Relaxed structures: Pm-3n V3Si(100) on Fm-3m Au(100)

2 cells of V3Si(100) on 5 of Au(100), with [01-1] along [01-3]; the film is strained by −1.6% and −1.6% in the plane and +1.4% along its normal. The learned potential PET-MAD placed the film on the substrate, for up to three pairs of terminations. DFT then relaxed up to 6 Å on each side of the interface, with the rest of the substrate held and the rest of the film rigid, and the same atoms of each slab alone.

The interface (30 Au, 10 Si and 30 V atoms), relaxed in r2SCAN+rVV10:
70
Lattice="2.9074 5.8147 0 -5.8147 2.9074 0 0 0 35.84" pbc="T T F"
Au -1.451 1.448 6.654
Au -4.358 4.355 6.654
Au -1.451 4.355 6.654
Au 1.456 4.355 6.654
Au -1.451 7.262 6.654
Au -2.906 2.9 8.691
Au 0.001 2.9 8.691
Au -2.906 5.807 8.691
Au 0.001 5.807 8.691
Au -2.906 8.715 8.691
Au -1.447 1.457 10.759
Au -4.354 4.364 10.759
Au -1.447 4.364 10.759
Au 1.46 4.364 10.759
Au -1.447 7.271 10.759
Au -2.887 2.926 12.731
Au 0.018 2.882 12.711
Au 2.853 5.761 12.837
Au -2.814 5.836 12.884
Au -0.027 5.855 12.895
Au -4.422 4.306 14.678
Au 1.315 4.322 14.792
Au -1.314 3.534 15.037
Au -0.622 7.543 15.146
Au -1.026 0.913 15.865
Au -2.469 5.814 15.935
Au 0.946 2.356 17.345
Au -0.002 5.096 17.302
Au -2.61 3.193 17.489
Au -2.358 8.094 17.53
V -1.252 1.171 18.552
V -2.379 5.674 18.595
V -4.391 3.908 19.755
V -0.716 7.453 19.776
V 0.723 3.145 19.853
Si -1.809 3.491 19.907
V -0.01 5.328 19.947
Si -3.291 7.843 19.913
V -1.063 1.325 20.89
V -2.572 5.668 20.905
V -2.897 3.146 22.154
V -0.75 3.86 22.187
V 1.466 4.602 22.188
Si -4.729 4.951 22.158
Si -0.37 6.423 22.183
V -2.2 8.223 22.153
V -1.088 1.323 23.343
V -2.556 5.678 23.344
V 0.729 3.126 24.527
Si -1.819 3.503 24.526
V -4.369 3.877 24.526
V -0.008 5.331 24.526
V -0.724 7.487 24.527
Si -3.273 7.864 24.526
V -1.092 1.322 25.718
V -2.546 5.683 25.718
Si -4.728 4.955 26.831
Si -0.367 6.409 26.831
V -2.91 3.139 26.855
V -0.729 3.865 26.86
V 1.45 4.592 26.855
V -2.183 8.226 26.86
V -1.092 1.323 28.138
V -2.545 5.684 28.138
V 0.76 3.024 29.13
V -4.406 3.985 29.135
V -0.045 5.439 29.135
V -0.694 7.385 29.13
Si -1.822 3.503 29.15
Si -3.276 7.864 29.15

The strained slab of Pm-3n V3Si(100) alone (10 Si and 30 V atoms), relaxed in r2SCAN+rVV10:
40
Lattice="2.9074 5.8147 0 -5.8147 2.9074 0 0 0 24" pbc="T T F"
V -1.049 1.266 6.76
V -2.53 5.618 6.76
V 0.768 3.039 7.932
Si -1.789 3.442 7.883
V -4.346 3.845 7.932
V 0.012 5.306 7.933
V -0.683 7.392 7.933
Si -3.243 7.803 7.882
V -1.064 1.261 8.959
V -2.514 5.623 8.959
V -2.868 3.083 10.226
V -0.71 3.801 10.226
V 1.493 4.536 10.226
V -2.164 8.163 10.226
Si -4.697 4.896 10.253
Si -0.336 6.349 10.257
V -1.062 1.262 11.42
V -2.517 5.622 11.42
V 0.76 3.066 12.59
Si -1.788 3.443 12.589
V -4.338 3.817 12.59
V 0.023 5.271 12.59
V -0.693 7.427 12.59
Si -3.242 7.804 12.589
V -1.061 1.262 13.781
V -2.515 5.623 13.781
V -2.879 3.079 14.918
V -0.698 3.806 14.923
V 1.481 4.532 14.918
Si -4.697 4.895 14.894
Si -0.336 6.349 14.894
V -2.152 8.167 14.923
V -1.061 1.264 16.201
V -2.514 5.625 16.201
V 0.791 2.964 17.194
Si -1.791 3.443 17.214
V -4.375 3.925 17.198
V -0.014 5.379 17.198
V -0.663 7.325 17.194
Si -3.245 7.804 17.214

The interface (30 Au, 10 Si and 30 V atoms), relaxed in r2SCAN+rVV10:
70
Lattice="2.9074 5.8147 0 -5.8147 2.9074 0 0 0 36" pbc="T T F"
Au -1.451 1.448 6.544
Au -4.358 4.355 6.544
Au -1.451 4.355 6.544
Au 1.456 4.355 6.544
Au -1.451 7.262 6.544
Au -2.906 2.9 8.581
Au 0.001 2.9 8.581
Au -2.906 5.807 8.581
Au 0.001 5.807 8.581
Au -2.906 8.715 8.581
Au -1.447 1.457 10.649
Au -4.354 4.364 10.649
Au -1.447 4.364 10.649
Au 1.46 4.364 10.649
Au -1.447 7.271 10.649
Au -0.008 0.011 12.704
Au -2.914 2.93 12.683
Au 0.021 2.892 12.683
Au -2.884 5.813 12.703
Au 0.008 5.819 12.701
Au -1.437 1.539 14.736
Au -1.455 4.288 14.732
Au 1.46 4.276 14.712
Au -1.443 7.361 14.712
Au -4.353 4.365 14.869
Au 0.009 5.817 16.566
Au -2.756 5.76 16.747
Au 2.773 5.875 16.746
Au -3.187 2.723 17.29
Au 0.297 3.096 17.291
V -1.079 5.461 18.969
V 1.097 6.172 18.969
Si -2.898 7.27 18.997
V 0.414 1.064 19.091
Si -1.444 2.909 19.09
V -3.303 4.754 19.091
V -3.643 2.165 20.033
V 0.754 3.654 20.033
V -1.087 1.821 21.319
V -1.802 3.997 21.319
V 2.554 5.429 21.315
Si 0.009 5.816 21.295
V -2.535 6.204 21.315
Si -4.352 4.363 21.364
V -3.618 2.176 22.488
V 0.73 3.642 22.488
V 0.378 1.096 23.668
Si -1.444 2.909 23.666
V -3.267 4.723 23.668
V -1.067 5.459 23.659
V 1.085 6.174 23.66
Si -2.898 7.27 23.669
V -3.625 2.183 24.846
V 0.736 3.637 24.846
V -1.084 1.823 26.022
V -1.805 3.993 26.023
Si -4.352 4.363 26.004
V 2.556 5.447 26.023
Si 0.009 5.817 26.004
V -2.538 6.184 26.022
V -3.626 2.183 27.296
V 0.735 3.637 27.296
V 0.434 1.113 28.34
V -3.328 4.704 28.344
V -1.019 5.474 28.34
V 1.033 6.158 28.344
Si -1.446 2.909 28.366
Si -2.9 7.27 28.366
V -3.628 2.186 29.488
V 0.733 3.639 29.488

The strained slab of Pm-3n V3Si(100) alone (10 Si and 30 V atoms), relaxed in r2SCAN+rVV10:
40
Lattice="2.9074 5.8147 0 -5.8147 2.9074 0 0 0 24" pbc="T T F"
Si -1.444 2.91 6.688
Si -2.898 7.27 6.688
V 0.281 1.061 6.845
V -3.17 4.758 6.845
V -1.172 5.422 6.845
V 1.192 6.212 6.845
V -3.624 2.182 7.715
V 0.737 3.636 7.715
V -1.087 1.837 9.049
V -1.801 3.981 9.049
V 2.56 5.435 9.049
V -2.541 6.198 9.048
Si -4.352 4.362 9.075
Si 0.009 5.816 9.075
V -3.625 2.182 10.212
V 0.736 3.636 10.212
V 0.378 1.094 11.386
Si -1.444 2.909 11.392
V -3.267 4.724 11.387
V -1.076 5.455 11.386
V 1.095 6.178 11.387
Si -2.898 7.27 11.392
V -3.625 2.183 12.571
V 0.736 3.637 12.571
V -1.084 1.823 13.747
V -1.805 3.993 13.748
Si -4.353 4.363 13.729
V 2.556 5.447 13.748
Si 0.008 5.817 13.729
V -2.538 6.184 13.747
V -3.626 2.183 15.021
V 0.735 3.636 15.021
V 0.434 1.112 16.065
Si -1.446 2.909 16.092
V -3.328 4.704 16.07
V -1.019 5.473 16.065
V 1.033 6.157 16.07
Si -2.9 7.27 16.092
V -3.628 2.186 17.213
V 0.733 3.639 17.213
